Relaxed structures from a DFT study of interstitial O in amorphous In-Ga-Zn oxide (In:Ga:Zn = 1:3:6)

They can include metastable forms and reference structures, such as a clean host or a free molecule. Learned potentials proposed many of the starting structures, and made any amorphous part.

A periodic cell (Ga21In7O85Zn42, charge -2), relaxed in r2SCAN:
155
Lattice="12.5908 0 0 0 12.5908 0 0 0 12.5908" pbc="T T T"
Zn 9.636 3.863 0.06
O 7.563 7.311 0.083
O 2.558 7.659 0.173
Zn 1.326 0.389 0.332
O 11.371 4.668 0.396
O 2.21 4.36 0.556
Zn 0.365 3.637 0.711
O 10.684 9.174 0.797
Zn 10.99 6.667 0.989
O 7.628 0.526 1.133
Ga 9.48 0.849 1.123
Ga 11.677 10.688 1.181
Zn 8.966 10.127 1.297
O 10.195 11.779 1.343
O 8.156 4.001 1.44
Zn 4.666 10.956 1.429
Ga 6.109 3.298 1.539
O 5.311 9.073 1.526
O 4.229 2.314 1.663
O 5.634 5.069 1.73
In 7.51 6.082 1.694
In 3.329 8.339 1.937
O 2.866 10.322 1.855
Zn 2.928 3.753 2.17
O 9.473 6.51 2.219
O 1.81 0.329 2.326
O 12.429 6.714 2.307
O 0.944 3.37 2.635
O 0.03 10.333 2.732
O 9.729 1.703 2.762
Zn 9.477 3.627 2.803
Zn 6.793 0.626 2.933
O 5.101 12.161 2.875
Zn 3.708 1.014 2.972
O 8.065 10.211 3.033
Ga 1.689 11.104 3.011
Zn 0.654 1.619 3.177
O 6.536 2.536 3.176
O 3.333 6.725 3.151
Zn 6.5 9.02 3.156
Zn 0.112 5.039 3.261
Zn 12.406 8.38 3.296
Zn 4.87 5.632 3.415
O 6.814 7.092 3.472
O 10.87 4.482 3.801
O 3.692 3.95 3.893
Ga 10.145 6.215 3.876
O 1.468 8.469 4.342
Ga 10.285 1.117 4.391
O 12.087 1.253 4.546
O 10.961 7.697 4.548
O 5.354 9.544 4.612
Ga 8.374 11.086 4.613
O 7.46 0.122 4.72
Ga 2.299 6.903 4.681
O 2.436 11.222 4.685
In 4.582 11.443 4.803
O 4.186 1.159 4.876
In 5.384 3.002 4.894
O 1.224 5.369 4.964
O 10.055 11.925 4.978
O 5.787 5.143 5.116
O 8.896 5.531 5.103
Ga 7.236 6.269 5.076
Zn 2.439 3.783 5.332
O 9.478 2.171 5.688
Zn 1.55 9.824 5.771
O 7.923 10 6.019
O 12.19 10.077 6.002
O 3.374 6.895 6.135
Ga 7.909 1.272 6.179
Zn 12.483 2.136 6.232
Zn 9.863 4.121 6.175
Zn 6.135 8.953 6.251
O 6.761 2.656 6.421
Ga 11.273 11.593 6.364
O 1.826 2.349 6.502
In 11.164 8.338 6.467
O 4.103 3.583 6.701
Zn 0.337 5.53 6.735
Zn 4.672 5.476 6.71
O 7.012 7.171 6.652
O 11.735 3.87 6.817
O 4.823 11.768 6.828
In 3.692 1.076 6.94
O 12.125 0.4 7.141
O 12.488 7.226 7.502
O 2.185 9.325 7.524
O 7.984 0.225 7.685
O 9.479 8.24 7.693
O 4.898 8.941 7.733
Ga 8.716 9.957 7.662
Ga 3.43 7.808 7.769
O 10.277 10.938 7.832
O 9.195 5.167 7.914
Ga 8.294 6.805 7.964
Zn 3.5 10.723 8.02
Zn 2.696 3.358 8.057
O 2.453 12.444 8.092
O 1.435 4.862 8.238
Zn 6.171 3.047 8.256
Ga 0.769 0.319 8.515
O 5.074 1.461 8.521
O 4.247 6.126 8.455
In 6.166 12.257 8.557
Zn 12.464 3.636 8.665
Zn 0.768 8.311 8.84
O 7.411 10.218 8.906
O 8.157 2.749 9.303
Zn 8.73 0.938 9.405
O 0.552 1.935 9.36
Ga 9.355 4.16 9.448
O 2.462 7.561 9.431
Zn 5.76 9.284 9.422
O 4.794 11.066 9.546
Ga 10.926 11.441 9.539
Ga 2.528 5.633 9.616
O 7.495 7.03 9.587
O 0.181 11.513 9.601
O 5.959 4.332 9.715
O 10.504 0.575 9.88
O 2.966 3.494 9.947
Zn 5.604 6.36 9.884
O 11.101 3.862 10.021
O 0.033 8.922 10.508
O 10.067 10.247 10.592
Zn 8.233 10.596 10.63
O 7.41 12.5 10.571
Zn 1.805 2.283 10.845
Zn 7.181 3.402 10.947
O 1.075 5.672 10.941
O 5.218 8.221 10.886
Zn 11.398 1.845 11.029
Zn 4.528 3.92 10.993
Ga 0.861 10.455 11.014
Zn 3.758 11.793 10.951
O 8.669 4.675 11.135
O 3.811 5.738 11.118
Zn 3.269 8.418 11.067
O 2.636 10.249 11.088
Zn 11.786 5.43 11.153
Zn 8.569 6.678 11.183
Zn 10.932 8.729 11.429
O 10.504 6.871 11.586
O 2.826 0.774 11.662
O 0.388 1.997 12.231
O 5.832 2.862 12.245
Ga 2.341 5.922 12.293
Ga 6.917 12.17 12.324
O 9.923 1.97 12.372
Zn 6.274 8.677 12.447
O 7.523 10.363 12.462
O 0.278 11.368 12.533
O 5.092 12.133 12.512
Zn 4.403 1.437 12.568

A periodic cell (Ga21In7O85Zn42, charge -2), relaxed in HSE06:
155
Lattice="12.5908 0 0 0 12.5908 0 0 0 12.5908" pbc="T T T"
Zn 9.625 3.862 0.068
O 7.537 7.269 0.076
O 2.564 7.66 0.168
Zn 1.333 0.387 0.325
O 11.371 4.66 0.38
O 2.196 4.395 0.575
Zn 0.369 3.635 0.702
O 10.691 9.195 0.793
Zn 10.988 6.634 0.99
O 7.635 0.503 1.141
Ga 9.479 0.848 1.145
Ga 11.689 10.693 1.182
Zn 8.982 10.148 1.308
Zn 4.68 10.952 1.447
O 10.219 11.793 1.354
Ga 6.093 3.306 1.542
O 8.154 4.005 1.455
O 5.331 9.071 1.522
O 4.216 2.309 1.663
O 5.635 5.073 1.739
In 7.507 6.075 1.699
In 3.366 8.328 1.902
O 2.885 10.3 1.873
Zn 2.916 3.74 2.168
O 9.463 6.5 2.213
O 1.808 0.314 2.328
O 12.411 6.7 2.322
O 0.936 3.355 2.628
O 0.042 10.327 2.724
O 9.714 1.696 2.784
Zn 9.456 3.616 2.834
Zn 6.791 0.629 2.943
O 5.099 12.156 2.895
Zn 3.712 1.008 2.978
O 8.083 10.208 3.046
Ga 1.697 11.088 3.005
Zn 0.643 1.603 3.167
O 6.511 2.536 3.171
O 3.347 6.772 3.17
Zn 6.518 9.014 3.163
Zn 0.11 5.023 3.277
Zn 12.391 8.369 3.299
Zn 4.859 5.635 3.417
O 6.834 7.087 3.47
O 10.862 4.488 3.802
O 3.695 3.957 3.888
Ga 10.138 6.215 3.865
Ga 10.28 1.112 4.407
O 1.415 8.452 4.389
O 12.076 1.268 4.542
O 10.925 7.703 4.547
O 5.378 9.554 4.615
Ga 8.382 11.086 4.622
O 7.483 0.126 4.718
Ga 2.293 6.914 4.685
O 2.439 11.203 4.679
In 4.569 11.423 4.801
O 4.186 1.171 4.876
In 5.376 3.012 4.892
O 1.236 5.37 4.967
O 10.061 11.922 4.987
O 5.788 5.148 5.112
O 8.891 5.515 5.087
Ga 7.24 6.261 5.072
Zn 2.456 3.793 5.341
O 9.471 2.169 5.694
Zn 1.524 9.826 5.782
O 7.935 10.012 6.032
O 12.165 10.071 6.041
O 3.366 6.905 6.136
Ga 7.899 1.279 6.176
Zn 12.502 2.129 6.228
Zn 9.872 4.12 6.176
Zn 6.15 8.954 6.255
O 6.749 2.656 6.406
Ga 11.256 11.589 6.384
O 1.843 2.345 6.501
In 11.165 8.318 6.455
O 7.04 7.174 6.641
O 4.103 3.598 6.698
Zn 0.348 5.524 6.742
Zn 4.658 5.488 6.7
O 11.744 3.864 6.815
O 4.819 11.769 6.81
In 3.678 1.064 6.915
O 12.127 0.393 7.135
O 12.473 7.219 7.499
O 2.19 9.327 7.526
O 7.954 0.246 7.689
O 9.491 8.245 7.682
O 4.899 8.941 7.728
Ga 8.723 9.955 7.672
Ga 3.431 7.815 7.767
O 9.202 5.168 7.917
O 10.257 10.967 7.853
Ga 8.309 6.807 7.958
Zn 3.496 10.729 8.013
Zn 2.706 3.357 8.065
O 2.442 12.439 8.057
Zn 6.151 3.042 8.243
O 1.442 4.857 8.242
Ga 0.77 0.315 8.503
O 5.049 1.458 8.486
O 4.248 6.136 8.451
In 6.149 12.27 8.538
Zn 12.462 3.63 8.664
Zn 0.766 8.304 8.833
O 7.42 10.217 8.91
O 0.581 1.934 9.331
O 8.154 2.753 9.303
Zn 8.719 0.94 9.406
Ga 9.352 4.157 9.446
O 2.461 7.559 9.42
Zn 5.754 9.309 9.411
O 4.796 11.089 9.532
Ga 2.526 5.636 9.613
O 7.511 7.016 9.576
O 0.179 11.532 9.611
Ga 10.928 11.457 9.55
O 5.953 4.33 9.708
O 10.497 0.586 9.888
Zn 5.612 6.369 9.865
O 2.967 3.498 9.958
O 11.095 3.861 10.013
O 0.034 8.937 10.496
O 10.075 10.259 10.595
Zn 8.242 10.61 10.626
O 7.405 12.501 10.578
Zn 1.812 2.258 10.828
Zn 7.172 3.411 10.938
O 1.069 5.684 10.933
O 5.226 8.239 10.876
Zn 4.526 3.943 10.989
Ga 0.864 10.459 11.007
Zn 3.77 11.778 10.969
Zn 11.381 1.849 11.052
O 8.672 4.666 11.132
Zn 11.778 5.431 11.141
O 3.801 5.751 11.113
Zn 3.272 8.412 11.054
O 2.636 10.247 11.076
Zn 8.572 6.667 11.185
Zn 10.943 8.737 11.433
O 10.505 6.879 11.584
O 2.84 0.772 11.666
O 0.391 1.993 12.221
O 5.826 2.872 12.252
Ga 2.331 5.93 12.279
Ga 6.927 12.16 12.327
O 9.922 1.969 12.402
Zn 6.29 8.669 12.441
O 7.537 10.362 12.46
O 0.292 11.36 12.534
O 5.105 12.124 12.522
Zn 4.419 1.429 12.575

A periodic cell (Ga21In7O84Zn42), relaxed in r2SCAN:
154
Lattice="12.5908 0 0 0 12.5908 0 0 0 12.5908" pbc="T T T"
Zn 9.566 3.847 0.115
O 7.533 7.275 0.054
O 2.672 7.601 0.158
Zn 1.382 0.377 0.251
Ga 1.367 6.35 0.361
O 11.32 4.576 0.466
Zn 0.359 3.568 0.722
O 1.996 4.67 0.678
O 10.74 9.133 0.717
Zn 10.836 7.027 0.934
O 7.614 0.44 1.122
Ga 9.446 0.782 1.132
Ga 11.723 10.676 1.09
Zn 8.987 10.106 1.266
O 10.226 11.735 1.294
Zn 4.712 10.966 1.42
Ga 6.083 3.324 1.532
O 8.109 4.036 1.465
O 5.401 9.084 1.492
O 4.163 2.355 1.605
O 5.577 5.084 1.71
In 7.472 6.098 1.69
O 0.127 6.777 1.795
O 2.921 10.293 1.791
In 3.464 8.331 1.915
Zn 2.998 3.882 2.046
O 9.442 6.652 2.2
O 1.829 0.3 2.253
O 0.096 10.299 2.622
O 9.654 1.671 2.748
O 1.037 3.335 2.743
Zn 9.467 3.586 2.779
O 5.081 12.2 2.849
Zn 6.794 0.619 2.911
Zn 3.699 1.052 2.956
Zn 0.065 5.08 3.046
O 8.131 10.152 3.018
Ga 1.754 11.071 2.955
Zn 0.658 1.53 3.136
O 6.495 2.523 3.14
O 3.345 6.757 3.178
Zn 12.532 8.382 3.16
Zn 6.544 9.005 3.159
Zn 4.887 5.663 3.444
O 6.759 7.039 3.49
O 10.884 4.549 3.612
Ga 10.081 6.212 3.838
O 3.71 3.985 3.86
O 1.469 8.473 4.341
Ga 10.223 1.093 4.374
O 11.135 7.608 4.368
O 12.024 1.239 4.461
O 5.406 9.58 4.598
Ga 8.406 11.065 4.587
O 2.494 11.188 4.632
O 7.482 0.095 4.676
Ga 2.272 6.896 4.69
Zn 2.071 3.719 4.78
O 1.054 5.452 4.792
In 4.63 11.488 4.802
O 4.17 1.177 4.875
In 5.351 2.984 4.857
O 10.073 11.91 4.975
O 8.884 5.484 5.059
Ga 7.209 6.229 5.103
O 5.765 5.092 5.176
O 9.409 2.177 5.649
Zn 1.634 9.836 5.776
O 7.985 10.016 6.019
O 12.271 10.129 5.967
Zn 12.463 2.149 6.105
Ga 7.87 1.226 6.167
O 1.761 2.528 6.196
Zn 9.791 4.081 6.199
O 3.207 6.688 6.219
Zn 6.22 8.996 6.236
In 11.3 8.343 6.29
Ga 11.327 11.628 6.341
O 6.629 2.517 6.438
O 7.143 7.232 6.612
Zn 4.584 5.322 6.735
Zn 0.292 5.489 6.665
O 11.676 3.849 6.763
O 5.003 11.837 6.814
In 3.897 1.148 7.01
O 12.183 0.452 7.108
O 4.19 3.407 7.111
O 12.565 7.227 7.387
O 2.267 9.24 7.537
O 9.646 8.277 7.571
Ga 8.824 9.98 7.636
O 8.052 0.206 7.68
O 4.915 8.982 7.668
Ga 3.526 7.71 7.774
O 10.357 11.004 7.836
O 2.553 12.379 7.84
Zn 2.405 3.426 7.855
O 9.229 5.156 7.888
Ga 8.459 6.864 7.874
Zn 3.648 10.688 7.931
Zn 6.005 3.047 8.279
Ga 0.937 0.346 8.369
O 1.198 4.85 8.369
O 4.562 6.252 8.368
Zn 12.292 3.484 8.596
In 6.269 12.23 8.616
Zn 0.861 8.328 8.716
O 5.11 1.387 8.784
O 7.515 10.15 8.904
O 1.093 2.1 8.996
O 8.114 2.754 9.286
Zn 8.791 0.969 9.362
Ga 9.313 4.148 9.424
Zn 5.815 9.234 9.378
O 7.692 7.102 9.511
O 2.483 7.354 9.475
O 4.877 11.007 9.538
Ga 11.034 11.574 9.499
O 0.297 11.684 9.585
Zn 5.89 6.388 9.68
O 10.619 0.733 9.778
O 5.965 4.38 9.823
Ga 1.949 5.619 9.887
O 11.059 3.767 10.026
O 0.098 8.991 10.346
O 2.82 4.027 10.418
O 10.218 10.411 10.63
Zn 8.354 10.576 10.598
O 7.522 12.479 10.556
Zn 1.861 2.343 10.787
O 5.238 8.088 10.82
Ga 0.932 10.5 10.915
Zn 3.81 11.78 10.897
Zn 7.223 3.344 10.964
Zn 4.566 3.861 10.973
Zn 3.281 8.365 11.038
O 2.696 10.216 11.026
O 8.692 4.675 11.129
Zn 11.3 1.854 11.164
Zn 11.515 5.317 11.22
O 0.722 5.997 11.222
Zn 8.566 6.683 11.177
Zn 11 8.755 11.233
O 10.468 6.942 11.549
O 2.866 0.818 11.568
O 0.408 2.009 12.136
O 5.834 2.867 12.238
Ga 6.95 12.114 12.274
O 9.813 1.946 12.393
Zn 6.285 8.669 12.374
O 7.569 10.312 12.4
O 0.318 11.373 12.45
O 5.119 12.114 12.463
Zn 4.443 1.391 12.568
